Relaxed surfaces of Fe2O3 (R-3c)

Miller indices refer to the conventional cell with roughly a = 5.0 Å, c = 13.8 Å. A slab's termination, or an adsorbate's site, needn't be the most stable one. Unless it was free, the lattice is the bulk crystal's, which may come from another functional.

A (01-12) slab with H added as an adsorbate (8 Fe, 1 H and 12 O atoms, net moment 1 μB), relaxed in r2SCAN+U with the first 6 atoms held:
21
Lattice="5.0481 0 0 0 5.4414 0 0 0 20.0875" pbc="T T F"
O 3.334 1.184 5.886
O 4.241 3.905 5.883
Fe 4.876 2.145 6.295
Fe 2.699 4.863 6.295
O 0.992 0.611 6.844
O 1.534 3.33 6.844
Fe 0.055 4.575 7.633
Fe 2.448 1.806 7.676
O 4.245 2.499 8.129
O 3.323 5.264 8.175
O 0.77 4.389 9.418
O 1.758 1.706 9.466
Fe 0.01 2.59 9.837
Fe 2.469 5.045 9.954
O 3.539 3.63 10.69
O 4.385 1.168 11.198
Fe 2.438 2.103 11.318
Fe 0.25 4.792 11.498
O 1.983 0.326 11.688
H 4.93 1.746 11.815
O 0.899 3.02 11.841

A (01-12) slab with H added as an adsorbate (8 Fe, 1 H and 12 O atoms, net moment 1 μB), relaxed in r2SCAN+U with the first 6 atoms held:
21
Lattice="5.0481 0 0 0 5.4414 0 0 0 20.0875" pbc="T T F"
O 3.334 1.184 5.886
O 4.241 3.905 5.883
Fe 4.876 2.145 6.295
Fe 2.699 4.863 6.295
O 0.992 0.611 6.844
O 1.534 3.33 6.844
Fe 2.438 1.818 7.679
Fe 0.083 4.554 7.662
O 4.233 2.535 8.125
O 3.347 5.257 8.151
O 1.7 1.674 9.44
O 0.842 4.36 9.48
Fe 5.026 2.459 9.839
Fe 2.598 5.187 9.955
O 3.631 3.724 10.746
O 4.119 1.002 10.771
Fe 0.143 4.898 11.267
Fe 2.512 2.109 11.397
O 1.732 0.252 11.725
O 0.848 3.061 11.967
H 0.28 2.481 12.483

A (01-12) slab with H added as an adsorbate (8 Fe, 1 H and 12 O atoms, net moment 1 μB), relaxed in r2SCAN+U with the first 6 atoms held:
21
Lattice="5.0481 0 0 0 5.4414 0 0 0 20.0875" pbc="T T F"
O 3.334 1.184 5.886
O 4.241 3.905 5.883
Fe 4.876 2.145 6.295
Fe 2.699 4.863 6.295
O 0.992 0.611 6.844
O 1.534 3.33 6.844
Fe 2.444 1.798 7.67
Fe 0.066 4.564 7.652
O 4.224 2.528 8.134
O 3.342 5.279 8.12
O 1.743 1.741 9.482
O 0.751 4.35 9.486
Fe 5.014 2.501 9.84
Fe 2.631 5.066 9.974
O 4.192 1.013 10.831
O 3.636 3.62 10.921
Fe 2.513 2.012 11.267
Fe 0.212 4.932 11.264
O 1.743 0.39 11.832
O 0.993 3.11 11.957
H 0.408 2.559 12.488

A (01-12) slab with H added as an adsorbate (8 Fe, 1 H and 12 O atoms, net moment 1 μB), relaxed in r2SCAN+U with the first 6 atoms held:
21
Lattice="5.0481 0 0 0 5.4414 0 0 0 20.0875" pbc="T T F"
O 3.334 1.184 5.886
O 4.241 3.905 5.883
Fe 4.876 2.145 6.295
Fe 2.699 4.863 6.295
O 0.992 0.611 6.844
O 1.534 3.33 6.844
Fe 2.445 1.823 7.663
Fe 0.082 4.551 7.672
O 4.239 2.541 8.127
O 3.344 5.25 8.149
O 1.699 1.677 9.413
O 0.828 4.354 9.505
Fe 5.027 2.446 9.854
Fe 2.598 5.217 9.952
O 4.126 0.975 10.718
O 3.551 3.704 10.76
Fe 0.133 4.908 11.277
Fe 2.432 2.155 11.361
O 1.705 0.361 11.713
O 0.761 3.154 12.057
H 0.175 2.599 12.578

A (01-12) slab with H added as an adsorbate (8 Fe, 1 H and 12 O atoms, net moment 1 μB), relaxed in r2SCAN+U with the first 6 atoms held:
21
Lattice="5.0481 0 0 0 5.4414 0 0 0 20.0875" pbc="T T F"
O 3.334 1.184 5.886
O 4.241 3.905 5.883
Fe 4.876 2.145 6.295
Fe 2.699 4.863 6.295
O 0.992 0.611 6.844
O 1.534 3.33 6.844
Fe 2.439 1.815 7.659
Fe 0.081 4.558 7.679
O 4.223 2.537 8.121
O 3.331 5.251 8.155
O 1.704 1.703 9.446
O 0.832 4.34 9.466
Fe 4.99 2.514 9.852
Fe 2.555 5.111 9.942
O 4.074 1.026 10.708
O 3.538 3.657 10.774
Fe 2.465 2.033 11.239
Fe 0.097 4.926 11.419
O 1.792 0.335 11.738
O 0.888 3.008 11.929
H 0.398 2.442 12.533

A (01-12) slab (8 Fe and 12 O atoms), relaxed in r2SCAN+U with the first 6 atoms held:
20
Lattice="5.0481 0 0 0 5.4414 0 0 0 20.0875" pbc="T T F"
O 3.334 1.184 5.886
O 4.241 3.905 5.883
Fe 4.876 2.145 6.295
Fe 2.699 4.863 6.295
O 0.992 0.611 6.844
O 1.534 3.33 6.844
Fe 2.445 1.825 7.663
Fe 0.081 4.547 7.663
O 4.24 2.525 8.141
O 3.333 5.245 8.141
O 1.716 1.713 9.445
O 0.809 4.433 9.446
Fe 4.968 2.411 9.923
Fe 2.604 5.133 9.923
O 4.058 0.906 10.742
O 3.515 3.627 10.741
Fe 2.35 2.095 11.291
Fe 0.174 4.813 11.291
O 1.715 0.332 11.702
O 0.808 3.053 11.704
